Relaxed crystal structures

CaMn2TeCl4 (P-3m1), relaxed in PBE+U:
{"group": "P-3m1", "cell": {"a": 4.032, "c": 16.685}, "sites": [["Te", "1a", 0, 0, 0], ["Mn", "2d", "1/3", "2/3", 0.1075], ["Cl", "2d", "2/3", "1/3", 0.1831], ["Cl", "2d", "1/3", "2/3", 0.4131], ["Ca", "1b", 0, 0, 0.5]]}

NaMnWCl6 (R3), relaxed in r2SCAN+U:
{"group": "R3", "cell": {"a": 6.525, "c": 17.625}, "sites": [["W", "3a", 0, 0, 0], ["Mn", "3a", 0, 0, 0.1854], ["Na", "3a", 0, 0, 0.4956], ["Cl", "9b", 0.3039, 0.2862, 0.0871], ["Cl", "9b", 0.3186, 0.9929, 0.9239]]}

RbMnReCl7 (P3m1), relaxed in r2SCAN+U:
{"group": "P3m1", "cell": {"a": 7.058, "c": 6.292}, "sites": [["Rb", "1a", 0, 0, 0], ["Mn", "1b", "1/3", "2/3", 0.3448], ["Re", "1c", "2/3", "1/3", 0.3744], ["Cl", "1b", "1/3", "2/3", 0.701], ["Cl", "3d", 0.5074, 0.4926, 0.1397], ["Cl", "3d", 0.8266, 0.1734, 0.566]]}
